Relaxed point defects in CaTi2O5 (Pbam)

Each is one defect in a periodic cell, named by the atoms that it adds and removes. Nearby atoms may have rearranged, and its site needn't be the most stable one. Unless it was free, the lattice is the bulk crystal's, which may come from another functional.

F in place of one O atom (Ca8FO39Ti16, atomic moments summing to 0.9 μB), loosely relaxed in r2SCAN:
64
Lattice="7.5587 0 5.8538 -7.5587 0 5.8538 0 -8.5314 5.8538" pbc="T T T"
Ti -0.078 -0.032 1.492
Ti 0.874 -3.027 2.914
O -1.21 -0.648 2.915
O 0.006 -4.243 4.165
O -3.792 -0.004 4.174
O 3.779 -0.003 4.16
O -2.997 -2.514 4.329
O 0.813 -1.743 4.318
Ca 1.005 -5.636 5.844
O -2.588 -4.749 5.843
O 2.588 -3.786 5.842
Ca -1.037 -2.83 5.843
Ca -4.764 -1.433 5.845
Ca 2.757 -1.4 5.844
O -1.202 -0.478 5.844
O 6.352 -0.482 5.843
O -0.76 -6.758 7.341
Ti -3.781 -4.281 7.253
Ti 3.773 -4.275 7.254
O -6.725 -1.723 7.346
O 2.97 -6.017 7.36
O -3.002 -2.512 7.356
O 4.56 -2.515 7.368
O 0.81 -1.744 7.373
O 0.006 -4.244 7.526
O -3.789 -0.001 7.514
O 3.776 -0.001 7.529
O 1.199 -7.886 8.748
Ti -4.654 -7.32 8.775
Ti 2.909 -7.319 8.765
Ti -0.86 -5.472 8.768
O -2.588 -4.907 8.767
O 4.971 -4.907 8.77
O -4.974 -3.634 8.767
O 2.585 -3.632 8.774
Ti 0.873 -3.028 8.779
Ti -2.938 -1.23 8.769
Ti 4.621 -1.229 8.776
O -1.21 -0.647 8.776
O -0.014 -4.236 10.018
O -0.785 -6.756 10.169
O 6.801 -6.757 10.203
O -4.585 -6.019 10.184
O 2.986 -6.019 10.176
O -2.996 -2.517 10.172
O 0.832 -1.722 10.198
Ti -0.081 -0.031 10.198
Ti 0.033 -8.51 10.307
Ti -3.786 -4.278 10.284
Ti 3.777 -4.284 10.285
F -6.283 -8.001 11.699
O 1.245 -8.013 11.699
Ca -2.723 -7.133 11.695
Ca 4.808 -7.134 11.698
Ca 1.022 -5.657 11.699
O -2.595 -4.746 11.697
O 2.591 -3.794 11.695
Ca -1.045 -2.844 11.699
Ti 0.031 -8.512 13.086
O -0.785 -6.756 13.229
O 2.981 -6.018 13.222
O -0.013 -4.236 13.381
O 1.196 -7.888 14.647
Ti -0.859 -5.471 14.63

F in place of one O atom (Ca16FO79Ti32, charge +1), relaxed in r2SCAN:
128
Lattice="0 0 11.7076 -7.5587 -8.5314 5.8538 7.5587 -8.5314 5.8538" pbc="T T T"
O 0.807 -1.743 1.532
O 2.586 -3.635 2.921
Ti 0.873 -3.064 2.919
O 0.001 -4.267 4.168
O -4.566 -6.024 4.325
O 2.979 -6.015 4.331
O 0.795 -1.764 4.339
Ti 3.779 -4.27 4.44
Ti 0.01 -0.059 4.453
Ca 4.813 -7.117 5.848
O -6.36 -8.056 5.852
O 1.188 -8.032 5.855
Ca -2.766 -7.128 5.861
Ca 1.038 -5.659 5.869
O -2.597 -4.751 5.857
O 2.598 -3.78 5.858
Ca -1.038 -2.872 5.871
Ti -7.538 -8.539 7.264
Ti 0.002 -8.528 7.269
Ti 0.003 -0.004 7.271
O 0.799 -10.278 7.371
O -0.799 -6.777 7.376
O -4.602 -6.01 7.379
O 2.989 -6.016 7.375
O 0.805 -1.752 7.378
O -3.796 -8.525 7.532
O 3.792 -8.522 7.535
O 0 -4.264 7.534
O 2.588 -12.161 8.778
Ti 0.869 -11.576 8.77
Ti -2.918 -9.74 8.771
Ti 4.651 -9.747 8.781
O -1.198 -9.161 8.776
O 6.371 -9.153 8.775
O -6.392 -7.871 8.809
O 1.19 -7.894 8.782
Ti -4.662 -7.304 8.786
Ti 2.911 -7.312 8.781
Ti -0.874 -5.482 8.779
O -2.598 -4.907 8.778
O 2.599 -3.625 8.778
Ti 0.875 -3.049 8.781
O 0.002 -12.798 10.015
O -3.785 -8.522 10.025
O 3.773 -8.537 10.028
O 0.001 -4.267 10.026
O -2.996 -11.037 10.177
O 4.577 -11.046 10.185
O 0.78 -10.285 10.179
O -0.795 -6.775 10.188
O -4.589 -6.007 10.185
O 2.98 -6.022 10.188
O 0.79 -1.758 10.19
Ti 3.781 -12.793 10.294
Ti -0.003 -8.525 10.292
Ti -3.774 -4.262 10.296
Ti 3.776 -4.272 10.297
Ti -0.001 -0.005 10.293
Ca 1.065 -14.231 11.634
Ca -1.065 -11.363 11.634
O -2.581 -13.274 11.701
O 2.581 -12.32 11.7
Ca -4.792 -9.935 11.713
Ca 2.746 -9.945 11.699
O -1.199 -9.007 11.707
O 6.371 -9.031 11.713
O 1.183 -8.061 11.717
O -6.375 -8.046 11.698
Ca -2.762 -7.122 11.702
Ca 4.779 -7.14 11.729
Ca 1.032 -5.675 11.696
O -2.592 -4.744 11.704
O 2.592 -3.789 11.705
Ca -1.031 -2.857 11.697
Ti -3.773 -12.798 13.117
Ti 3.773 -12.795 13.117
Ti -0.018 -8.524 13.117
O -0.752 -15.262 13.218
O -2.953 -11.054 13.234
O 4.573 -11.048 13.229
O 0.756 -10.332 13.217
O -0.803 -6.788 13.238
O -4.572 -6.022 13.224
O 2.99 -6.024 13.23
F -0.001 -12.797 13.257
O -3.766 -8.541 13.388
O 3.763 -8.545 13.389
O 0 -4.265 13.377
O -2.58 -13.46 14.634
O 2.58 -12.135 14.631
Ti -2.898 -9.76 14.641
Ti 4.649 -9.751 14.634
O 6.369 -9.168 14.633
O -6.36 -7.902 14.635
O 1.188 -7.911 14.631
Ti -4.64 -7.322 14.628
Ti 2.908 -7.317 14.636
Ti -0.872 -5.467 14.623
O -2.586 -4.897 14.63
Ti -0.907 -14.136 14.705
Ti 0.906 -11.461 14.704
O -1.167 -9.193 14.658
O 0.001 -12.799 15.751
O -3.77 -8.538 15.88
O 3.79 -8.523 15.882
O -2.973 -11.055 16.039
O 4.575 -11.04 16.041
O -0.8 -6.769 16.043
O -0.879 -15.326 16.074
O 0.873 -10.272 16.072
Ti -0.013 -8.473 16.158
Ca 1.043 -14.203 17.568
O -2.585 -13.283 17.559
O 2.585 -12.312 17.559
Ca -1.043 -11.392 17.569
Ca -4.798 -9.941 17.554
Ca 2.78 -9.923 17.579
O -1.183 -9.017 17.553
O 6.375 -9.002 17.574
Ti -3.773 -12.8 18.97
Ti 3.772 -12.794 18.97
O -0.792 -15.314 19.079
O -2.983 -11.042 19.076
O 4.574 -11.041 19.082
O 0 -12.795 19.224
Ti -0.868 -14.017 20.476
O -2.586 -13.432 20.487
O -0.784 -15.31 21.886

One O vacancy (Ca8O39Ti16, charge +2), loosely relaxed in r2SCAN:
63
Lattice="7.5587 0 5.8538 -7.5587 0 5.8538 0 -8.5314 5.8538" pbc="T T T"
Ti 0.081 -0.001 1.437
Ti 0.87 -3.081 2.906
O -1.198 -0.509 2.911
O 0.001 -4.266 4.158
O -3.777 -0.001 4.155
O -2.952 -2.5 4.318
O 0.749 -1.775 4.326
Ti 0.03 -0.072 4.474
Ca 1.125 -5.704 5.767
Ca -1.121 -2.828 5.766
Ca 2.784 -1.423 5.844
O -2.583 -4.728 5.854
O 2.585 -3.802 5.853
Ca -4.756 -1.397 5.879
O -1.218 -0.499 5.864
O 6.385 -0.414 5.905
O -0.611 -6.545 7.324
Ti -3.78 -4.274 7.261
Ti 3.783 -4.255 7.261
O 0.611 -1.989 7.325
Ti -0.08 -0.002 7.292
O 2.986 -6.009 7.386
O -2.986 -2.52 7.386
O 4.616 -2.502 7.356
O -6.757 -1.713 7.401
O 3.784 0 7.518
O 1.169 -7.853 8.848
Ti -4.662 -7.339 8.763
Ti 2.915 -7.303 8.796
O -2.635 -4.968 8.762
O 4.977 -4.904 8.775
O -4.977 -3.628 8.774
O 2.638 -3.56 8.762
Ti -2.916 -1.225 8.796
Ti 4.67 -1.195 8.763
O -1.169 -0.678 8.848
Ti -0.98 -5.717 8.892
Ti 0.98 -2.817 8.893
O 0.002 -4.269 9.458
O 3.779 -8.53 10.042
O 6.814 -6.758 10.18
O -4.602 -6.033 10.172
O 3.001 -6.011 10.194
O -3 -2.519 10.193
O -0.846 -6.78 10.33
Ti -3.776 -4.284 10.285
Ti 3.779 -4.247 10.285
O 0.847 -1.754 10.33
O -6.339 -8.033 11.717
Ca -2.8 -7.134 11.733
Ca 4.778 -7.106 11.695
Ca 1.099 -5.721 11.727
O -2.581 -4.741 11.687
O 2.584 -3.79 11.688
Ca -1.096 -2.81 11.728
O 1.175 -8.117 11.76
O 2.948 -6.03 13.21
O -0.8 -6.821 13.256
O -3.78 -8.53 13.411
O 0 -4.267 13.351
O 1.204 -8.024 14.618
Ti -0.871 -5.451 14.615
Ti -0.028 -8.462 16.181

One Ca vacancy (Ca7O40Ti16, charge -2), relaxed in r2SCAN:
63
Lattice="7.5587 0 5.8538 -7.5587 0 5.8538 0 -8.5314 5.8538" pbc="T T T"
Ti 0.855 -3.042 2.884
O -1.182 -0.668 2.947
O -0.109 -4.17 4.077
O -3.819 -0.065 4.171
O 3.785 -0.013 4.164
O -2.985 -2.521 4.343
O 0.865 -1.732 4.308
Ti 0.003 -0.005 4.436
O -2.59 -4.753 5.847
O 2.614 -3.756 5.849
Ca -4.848 -1.419 5.85
Ca 2.762 -1.406 5.848
O -1.169 -0.523 5.848
O 6.355 -0.448 5.849
Ca -0.924 -2.946 5.852
Ti -0.009 -8.442 7.248
Ti 3.742 -4.292 7.242
Ti -3.761 -4.269 7.268
O 3.205 -6.078 7.417
O -2.981 -2.521 7.354
O 4.591 -2.513 7.377
O -6.798 -1.737 7.363
O 0.864 -1.732 7.389
O -0.973 -6.826 7.464
O -3.82 -0.067 7.525
O 3.783 -0.017 7.531
O -0.102 -4.176 7.619
O 1.174 -7.842 8.765
Ti -4.63 -7.34 8.776
Ti 2.928 -7.341 8.77
Ti -0.87 -5.464 8.774
O -2.557 -4.826 8.77
O 4.999 -4.827 8.782
O -4.982 -3.658 8.772
O 2.578 -3.656 8.776
Ti 0.857 -3.038 8.804
Ti -2.898 -1.252 8.773
Ti 4.662 -1.252 8.779
O -1.182 -0.668 8.753
O 6.585 -6.826 10.089
O -4.355 -6.078 10.132
O 0.04 -4.285 10.078
O -0.794 -6.79 10.214
O 3.014 -6.036 10.18
O -2.969 -2.512 10.173
O 0.765 -1.732 10.188
Ti -3.818 -4.293 10.309
Ti 3.795 -4.272 10.282
O 1.199 -8.053 11.704
O -6.393 -8.043 11.706
Ca -2.765 -7.126 11.702
Ca 4.798 -7.12 11.703
Ca 1.033 -5.689 11.699
O -2.581 -4.73 11.701
O 2.598 -3.792 11.703
Ca -1.022 -2.842 11.703
Ti -0.007 -8.528 13.118
O -0.8 -6.792 13.191
O 3.017 -6.035 13.222
O 0.043 -4.296 13.328
O 1.174 -7.839 14.64
Ti -0.874 -5.467 14.641
Ti 0 -8.445 16.164

One Ti vacancy (Ca8O40Ti15, charge -4), loosely relaxed in r2SCAN:
63
Lattice="7.5587 0 5.8538 -7.5587 0 5.8538 0 -8.5314 5.8538" pbc="T T T"
Ti 0.884 -3.012 2.889
O -1.212 -0.775 3.022
O -0.065 -4.26 4.2
O -3.777 -0.012 4.176
O -2.984 -2.529 4.346
O 0.877 -1.741 4.337
O 6.236 -0.551 5.652
Ca -1.016 -2.832 5.838
Ca 2.743 -1.375 5.838
O -1.176 -0.496 5.819
Ca 0.941 -5.768 5.933
O -2.589 -4.734 5.862
O 2.587 -3.779 5.861
Ca -4.942 -1.333 5.931
O -0.891 -6.562 7.335
Ti -3.779 -4.263 7.281
Ti 3.781 -4.264 7.256
O -6.663 -1.967 7.336
O 2.978 -6 7.371
O -2.999 -2.503 7.387
O 4.582 -2.526 7.37
O 0.87 -1.725 7.367
O -0.025 -4.162 7.546
O 3.763 -0.009 7.539
Ti -0.883 -5.518 8.742
O -1.171 -0.695 8.707
Ti -4.68 -7.332 8.793
Ti 2.908 -7.295 8.796
O 4.96 -4.9 8.781
O -2.596 -4.849 8.793
O -4.961 -3.678 8.795
O 2.601 -3.626 8.78
Ti 0.876 -3.033 8.807
Ti -2.88 -1.195 8.792
Ti 4.657 -1.231 8.793
O 1.217 -7.75 8.878
O 3.778 -8.517 10.031
Ti 0.001 -8.53 10.112
O 0.065 -4.269 10.052
O -0.875 -6.787 10.191
O 6.729 -6.762 10.192
O -4.541 -6.019 10.184
O 2.989 -5.997 10.202
O -3.013 -2.511 10.182
O 0.833 -1.768 10.193
Ti -3.778 -4.264 10.295
Ti 3.781 -4.263 10.318
Ti 0 -0.001 10.456
O -6.236 -7.98 11.506
O 1.178 -8.032 11.675
Ca -2.741 -7.152 11.692
Ca 1.019 -5.696 11.692
O -2.584 -4.749 11.715
O 2.591 -3.793 11.715
Ca 4.949 -7.198 11.784
Ca -0.939 -2.759 11.787
Ti 0 -8.53 13.062
O -0.866 -6.805 13.221
O 2.997 -6.022 13.244
O -3.763 -8.516 13.391
O 0.028 -4.367 13.4
O 1.171 -7.837 14.565
Ti -0.874 -5.495 14.662

One Ti vacancy (Ca8O40Ti15, charge -3, atomic moments summing to 0.8 μB), loosely relaxed in r2SCAN:
63
Lattice="7.5587 0 5.8538 -7.5587 0 5.8538 0 -8.5314 5.8538" pbc="T T T"
Ti 0.888 -3.002 2.884
O -1.22 -0.784 3.025
O -0.055 -4.255 4.188
O -3.81 -0.014 4.19
Ti 0.003 -0.004 4.242
O 0.884 -1.736 4.328
O -3.003 -2.522 4.357
O 6.288 -0.512 5.703
Ca -1.024 -2.834 5.835
Ca 2.738 -1.376 5.844
O -1.18 -0.498 5.824
Ca 0.933 -5.703 5.938
O -2.589 -4.722 5.863
O 2.591 -3.779 5.862
Ca -4.906 -1.396 5.931
O -0.889 -6.579 7.317
Ti -3.779 -4.263 7.288
Ti 3.782 -4.263 7.264
O -6.67 -1.954 7.321
O 2.978 -6.006 7.371
O -2.995 -2.505 7.384
O 4.584 -2.52 7.37
O 0.854 -1.727 7.373
O -0.023 -4.175 7.537
O 3.777 -0.002 7.539
Ti -0.885 -5.53 8.741
O -1.181 -0.685 8.74
Ti -4.664 -7.324 8.787
Ti 2.916 -7.291 8.801
O -2.599 -4.862 8.799
O 4.964 -4.897 8.781
O -4.954 -3.664 8.8
O 2.595 -3.628 8.78
Ti 0.87 -3.041 8.793
Ti -2.894 -1.203 8.786
Ti 4.644 -1.234 8.799
O 1.223 -7.749 8.88
O 3.814 -8.512 10.046
O 0.053 -4.277 10.039
O -0.885 -6.796 10.177
O 6.742 -6.771 10.186
O -4.569 -6.024 10.198
O 3.006 -6.005 10.212
O -2.986 -2.5 10.199
O 0.815 -1.757 10.188
Ti -3.777 -4.263 10.298
Ti 3.78 -4.262 10.314
O -6.281 -8.008 11.545
O 1.18 -8.033 11.679
Ca -2.739 -7.153 11.696
Ca 1.03 -5.699 11.687
O -2.587 -4.75 11.716
O 2.589 -3.804 11.718
Ca 4.904 -7.126 11.784
Ca -0.924 -2.826 11.792
Ti -0.003 -8.53 13.041
O -0.856 -6.806 13.225
O 2.997 -6.021 13.239
O -3.778 -8.524 13.394
O 0.029 -4.361 13.389
O 1.182 -7.844 14.586
Ti -0.869 -5.484 14.647
Ti 0.01 -8.522 16.206

One interstitial O atom (Ca8O41Ti16, charge -2), loosely relaxed in r2SCAN:
65
Lattice="7.5587 0 5.8538 -7.5587 0 5.8538 0 -8.5314 5.8538" pbc="T T T"
Ti 0.874 -3.053 2.884
O -1.199 -0.646 2.961
O 0.061 -4.391 4.162
O -3.067 -2.488 4.312
O 0.664 -1.953 4.45
Ti 0.009 -0.104 4.475
Ca 1.242 -5.593 5.833
O -2.624 -4.753 5.794
O 2.709 -3.772 5.829
Ca -1.082 -2.893 5.795
Ca 2.737 -1.435 5.811
Ca -4.868 -1.406 5.85
O -1.195 -0.522 5.921
O 6.376 -0.475 5.891
Ti 3.915 -4.24 7.206
O 3.303 -6.029 7.267
Ti -3.726 -4.272 7.26
O -3.029 -2.488 7.324
Ti 0.015 -0.006 7.305
Ti 0.046 -8.249 7.407
O -1.309 -6.915 7.429
O 4.679 -2.496 7.356
O -6.816 -1.789 7.366
O 0.876 -1.704 7.412
O -0.094 -4.131 7.468
O 3.696 -0.059 7.523
O 0.956 -6.445 7.985
Ti 2.744 -7.254 8.653
Ti -0.654 -5.584 8.661
O -2.519 -4.842 8.726
O 2.586 -3.655 8.685
Ti -2.952 -1.154 8.738
Ti -4.651 -7.305 8.773
O 5.025 -4.814 8.814
O -4.945 -3.621 8.764
Ti 0.862 -3.049 8.763
Ti 4.643 -1.198 8.762
O -1.207 -0.638 8.773
O 1.308 -8.461 8.947
O -3.772 -8.51 10.025
O 3.73 -8.499 9.951
O 0.05 -4.289 9.997
O 2.93 -6.019 10.098
O -2.969 -2.45 10.148
O -0.682 -6.837 10.16
O 6.626 -6.829 10.172
O -4.486 -5.997 10.16
Ti -3.614 -4.247 10.205
O 0.777 -1.749 10.181
Ti 3.713 -4.253 10.257
Ca 4.684 -7.156 11.635
O -2.453 -4.701 11.636
O 1.201 -8.088 11.73
O -6.398 -7.993 11.713
Ca -2.689 -7.127 11.678
Ca 1.006 -5.706 11.687
O 2.566 -3.802 11.684
Ca -0.908 -2.808 11.732
O -0.8 -6.782 13.203
O 2.99 -6.035 13.202
O -3.857 -8.526 13.326
O 0.025 -4.306 13.377
O 1.171 -7.812 14.674
Ti -0.862 -5.513 14.652
Ti -0.086 -8.528 16.23

One interstitial O atom (Ca8O41Ti16, charge -1, atomic moments summing to 0.9 μB), loosely relaxed in r2SCAN:
65
Lattice="7.5587 0 5.8538 -7.5587 0 5.8538 0 -8.5314 5.8538" pbc="T T T"
Ti 0.877 -3.052 2.866
O -1.213 -0.636 2.947
O 0.06 -4.338 4.162
O -3.033 -2.484 4.32
O 0.706 -1.863 4.391
Ti -0.08 -0.095 4.509
Ca 1.209 -5.619 5.833
O -2.6 -4.744 5.809
O 2.685 -3.772 5.831
Ca -1.038 -2.902 5.829
Ca -4.852 -1.406 5.844
Ca 2.715 -1.42 5.803
O -1.232 -0.522 5.92
O 6.377 -0.485 5.87
Ti -3.743 -4.271 7.247
Ti 3.917 -4.225 7.212
Ti 0.001 -8.315 7.349
O 3.298 -6.018 7.273
O -2.996 -2.501 7.334
O 4.675 -2.49 7.348
O -1.232 -6.893 7.388
O -6.823 -1.777 7.358
O 0.791 -1.76 7.383
O -0.017 -4.261 7.468
O 3.697 -0.053 7.517
O -3.848 0 7.475
O 1.026 -6.517 8.14
Ti 2.826 -7.24 8.669
Ti -0.759 -5.555 8.714
O -2.524 -4.857 8.741
O 2.604 -3.639 8.702
Ti -2.951 -1.177 8.735
Ti -4.647 -7.309 8.769
O 5.039 -4.807 8.801
O -4.943 -3.609 8.752
Ti 0.877 -3.063 8.762
Ti 4.635 -1.203 8.761
O -1.217 -0.623 8.782
O 1.261 -8.366 8.907
O -3.781 -8.511 10.02
O 3.713 -8.519 9.955
O 0.032 -4.287 9.995
O 3 -6.02 10.118
O -0.742 -6.831 10.173
O 6.681 -6.808 10.175
O -4.512 -5.995 10.155
Ti -3.667 -4.235 10.23
O -2.969 -2.461 10.15
O 0.789 -1.755 10.165
Ti 3.76 -4.244 10.262
Ti -0.068 -0.002 10.349
Ca 4.701 -7.152 11.633
O -2.475 -4.697 11.636
O 1.164 -8.087 11.728
O -6.4 -8 11.713
Ca -2.718 -7.113 11.682
Ca 1.023 -5.705 11.678
O 2.583 -3.798 11.68
Ca -0.926 -2.822 11.714
Ti 0.003 -8.525 13.171
O -0.807 -6.784 13.214
O 2.997 -6.031 13.202
O 0.044 -4.312 13.369
O 1.177 -7.851 14.653
Ti -0.848 -5.498 14.653

One interstitial Ca atom (Ca9O40Ti16, charge +2), loosely relaxed in r2SCAN:
65
Lattice="7.5587 0 5.8538 -7.5587 0 5.8538 0 -8.5314 5.8538" pbc="T T T"
Ti 1.019 -2.854 2.925
O -1.182 -0.708 2.926
O 3.714 -0.093 4.14
O 0.182 -4.134 4.212
O -3.793 -0.047 4.166
O -2.949 -2.539 4.343
O 0.897 -1.647 4.33
Ca -4.796 -1.444 5.838
O 6.355 -0.469 5.813
Ca 1.053 -5.681 5.851
O -2.544 -4.787 5.867
O 2.646 -3.838 5.883
Ca -0.99 -2.864 5.889
Ca 2.759 -1.445 5.872
O -1.202 -0.475 5.883
Ti -0.091 -8.505 7.239
Ti -3.747 -4.31 7.252
Ti 3.86 -4.291 7.267
O -2.885 -2.56 7.322
Ti 0.068 -0.018 7.253
O -0.912 -6.795 7.355
O 4.616 -2.542 7.365
O 0.778 -1.782 7.388
O -6.675 -1.656 7.37
O 3.194 -6.121 7.452
O 0.056 -4.32 7.533
O 3.763 -0.051 7.542
O -3.839 -0.09 7.563
O 0.988 -7.738 8.776
Ti -4.637 -7.366 8.781
Ti 2.72 -7.446 8.773
Ti -0.861 -5.516 8.779
O -2.564 -4.908 8.78
O 5.196 -4.817 8.782
O 2.644 -3.702 8.779
O -4.84 -3.493 8.78
Ti 0.919 -3.123 8.775
Ti -2.936 -1.422 8.781
Ti 4.652 -1.282 8.781
O -1.267 -0.586 8.783
O 0.046 -4.31 10.023
O 6.906 -6.702 10.14
O 3.197 -6.123 10.103
O -0.901 -6.79 10.205
O -4.559 -6.038 10.174
O -2.882 -2.56 10.238
O 0.788 -1.777 10.174
Ti -0.085 -8.511 10.314
Ti -3.744 -4.311 10.308
Ti 3.857 -4.292 10.295
Ti 0.079 -0.028 10.303
Ca -2.817 -7.154 11.569
O -6.376 -8.038 11.726
O 1.182 -8.038 11.689
Ca 1.046 -5.681 11.701
O -2.542 -4.786 11.693
O 2.643 -3.839 11.677
Ca -0.986 -2.861 11.677
Ca 4.73 -7.155 11.855
O 3.004 -6.041 13.24
O -0.676 -6.716 13.267
O 0.192 -4.151 13.351
O 1.219 -7.964 14.631
Ti -0.565 -5.217 14.641
Ca -2.376 -7.138 14.651

One interstitial Ca atom (Ca9O40Ti16, charge +3, atomic moments summing to 0.9 μB), loosely relaxed in r2SCAN:
65
Lattice="7.5587 0 5.8538 -7.5587 0 5.8538 0 -8.5314 5.8538" pbc="T T T"
Ti 1.027 -2.848 2.926
O -1.187 -0.703 2.925
O 3.71 -0.086 4.139
O 0.181 -4.126 4.211
O -3.794 -0.05 4.166
O -2.941 -2.539 4.343
O 0.903 -1.641 4.329
Ca -4.803 -1.443 5.834
O 6.354 -0.469 5.811
Ca 1.056 -5.674 5.851
O -2.551 -4.796 5.865
O 2.651 -3.833 5.883
Ca -0.99 -2.869 5.887
Ca 2.753 -1.443 5.875
O -1.203 -0.474 5.889
Ti -0.094 -8.506 7.24
Ti -3.754 -4.322 7.254
Ti 3.867 -4.276 7.265
O -2.876 -2.559 7.322
Ti 0.075 -0.033 7.255
O -0.907 -6.786 7.35
O 4.624 -2.541 7.363
O 0.785 -1.785 7.393
O -6.665 -1.646 7.375
O 3.183 -6.126 7.469
O 0.056 -4.319 7.528
O 3.761 -0.053 7.541
O -3.846 -0.082 7.564
O 0.975 -7.738 8.777
Ti 2.706 -7.459 8.776
Ti -4.641 -7.376 8.781
Ti -0.861 -5.504 8.778
O -2.565 -4.904 8.78
O 5.191 -4.816 8.782
O 2.646 -3.711 8.778
O -4.834 -3.492 8.781
Ti 0.919 -3.138 8.777
Ti -2.929 -1.439 8.782
Ti 4.649 -1.273 8.78
O -1.273 -0.584 8.783
O 0.049 -4.312 10.026
O 6.918 -6.703 10.121
O 3.185 -6.127 10.089
O -0.899 -6.783 10.207
O -4.558 -6.044 10.175
O -2.873 -2.56 10.238
O 0.794 -1.784 10.169
Ti -0.092 -8.51 10.314
Ti -3.752 -4.322 10.307
Ti 3.864 -4.276 10.296
Ti 0.083 -0.043 10.303
Ca -2.816 -7.161 11.553
O -6.382 -8.035 11.724
O 1.175 -8.035 11.691
Ca 1.05 -5.673 11.703
O -2.548 -4.796 11.696
O 2.648 -3.835 11.678
Ca -0.985 -2.867 11.677
Ca 4.733 -7.161 11.868
O 3.002 -6.046 13.239
O -0.662 -6.713 13.287
O 0.191 -4.137 13.35
O 1.219 -7.974 14.632
Ca -2.386 -7.134 14.647
Ti -0.567 -5.194 14.636

One interstitial Ti atom (Ca8O40Ti17, charge +4), loosely relaxed in r2SCAN:
65
Lattice="7.5587 0 5.8538 -7.5587 0 5.8538 0 -8.5314 5.8538" pbc="T T T"
Ti -0.125 -0.044 1.497
Ti 0.853 -3.069 2.894
O -1.182 -0.659 2.997
O 3.812 -0.02 4.02
O -0.148 -4.174 4.14
O 0.93 -1.771 4.311
O -3.084 -2.519 4.366
Ti 0.226 -0.059 4.444
O 2.595 -3.739 5.85
Ca 2.842 -1.417 5.849
Ca 0.619 -5.486 5.857
O -2.571 -4.794 5.851
Ca -1.108 -2.765 5.851
Ca -4.92 -1.7 5.854
O -1.005 -0.455 5.853
O 6.355 -0.475 5.851
O 2.795 -6.067 7.21
Ti -3.755 -4.341 7.278
Ti 3.76 -4.189 7.265
O -3.081 -2.521 7.338
Ti 0.229 -0.057 7.259
O -0.787 -6.779 7.383
O 4.588 -2.509 7.44
O -6.8 -1.764 7.356
O 0.932 -1.769 7.391
O -0.148 -4.17 7.565
O 3.808 -0.022 7.679
O 1.264 -7.969 8.692
O 4.878 -5.061 8.705
Ti -2.901 -1.243 8.692
O -1.177 -0.657 8.707
Ti -4.634 -7.273 8.753
Ti 2.92 -7.272 8.805
Ti -0.875 -5.465 8.8
O -4.996 -3.734 8.768
O 2.563 -3.733 8.788
Ti 0.855 -3.065 8.809
O -2.678 -5.064 8.854
Ti 4.651 -1.242 8.864
O -0.03 -4.255 10.037
O -0.537 -6.776 10.139
O -2.969 -2.508 10.115
O 6.775 -6.778 10.179
O 2.952 -6.075 10.194
O 0.762 -1.761 10.203
Ti -0.123 -0.042 10.208
O -3.791 -8.394 10.289
O -4.767 -6.066 10.35
Ti 3.801 -4.338 10.279
Ti -3.796 -4.186 10.29
O 1.38 -8.085 11.704
O -6.372 -8.04 11.708
Ti -4.708 -7.39 11.708
Ca 4.799 -7.158 11.707
Ca -2.073 -6.975 11.707
Ca 1.071 -5.676 11.705
O -2.626 -4.732 11.704
O 2.605 -3.921 11.707
Ca -0.999 -2.88 11.707
O -3.79 -8.396 13.123
O 2.953 -6.076 13.219
O -0.536 -6.776 13.273
O -0.031 -4.261 13.375
Ti -0.88 -5.468 14.613
O 1.268 -7.967 14.72

One interstitial Ti atom (Ca8O40Ti17, charge +3, atomic moments summing to 0.9 μB), loosely relaxed in r2SCAN:
65
Lattice="7.5587 0 5.8538 -7.5587 0 5.8538 0 -8.5314 5.8538" pbc="T T T"
Ti -0.112 -0.041 1.467
Ti 0.851 -3.059 2.891
O -1.18 -0.686 3.007
O 3.818 -0.021 4.029
O -0.154 -4.166 4.143
O 0.954 -1.776 4.312
O -3.086 -2.521 4.367
Ti 0.233 -0.06 4.435
Ca 0.615 -5.481 5.853
O -2.576 -4.789 5.851
O 2.59 -3.741 5.851
Ca -1.118 -2.755 5.851
Ca -4.91 -1.689 5.853
Ca 2.849 -1.408 5.851
O -1.008 -0.463 5.853
O 6.281 -0.503 5.851
O 2.793 -6.061 7.219
Ti -3.762 -4.341 7.28
Ti 3.756 -4.194 7.265
O -3.085 -2.522 7.336
O -6.783 -1.774 7.348
Ti 0.235 -0.056 7.27
O -0.795 -6.765 7.376
O 4.581 -2.52 7.439
O 0.955 -1.773 7.39
O -0.153 -4.162 7.562
O 3.814 -0.02 7.676
O 1.274 -7.964 8.682
Ti -4.636 -7.278 8.749
O 4.877 -5.059 8.706
Ti -2.893 -1.239 8.696
O -1.179 -0.685 8.696
Ti 2.922 -7.28 8.814
Ti -0.877 -5.469 8.793
O -5.002 -3.737 8.768
O 2.558 -3.736 8.787
Ti 0.854 -3.054 8.811
O -2.679 -5.06 8.852
Ti 4.664 -1.239 8.859
O -0.035 -4.255 10.035
O -0.541 -6.772 10.136
O -2.978 -2.52 10.116
O 6.763 -6.764 10.184
O 2.951 -6.065 10.203
O 0.776 -1.771 10.21
Ti -0.112 -0.039 10.236
O -3.782 -8.389 10.284
O -4.767 -6.059 10.342
Ti 3.795 -4.34 10.278
Ti -3.803 -4.195 10.29
O 1.398 -8.073 11.705
O -6.367 -8.027 11.706
Ti -4.702 -7.385 11.706
Ca 4.809 -7.171 11.708
Ca -2.07 -6.996 11.705
Ca 1.067 -5.682 11.706
O -2.631 -4.742 11.705
O 2.602 -3.915 11.707
Ca -1.007 -2.866 11.706
O -3.783 -8.389 13.129
O 2.952 -6.066 13.211
O -0.542 -6.772 13.274
O -0.038 -4.258 13.376
Ti -0.88 -5.472 14.619
O 1.275 -7.962 14.73
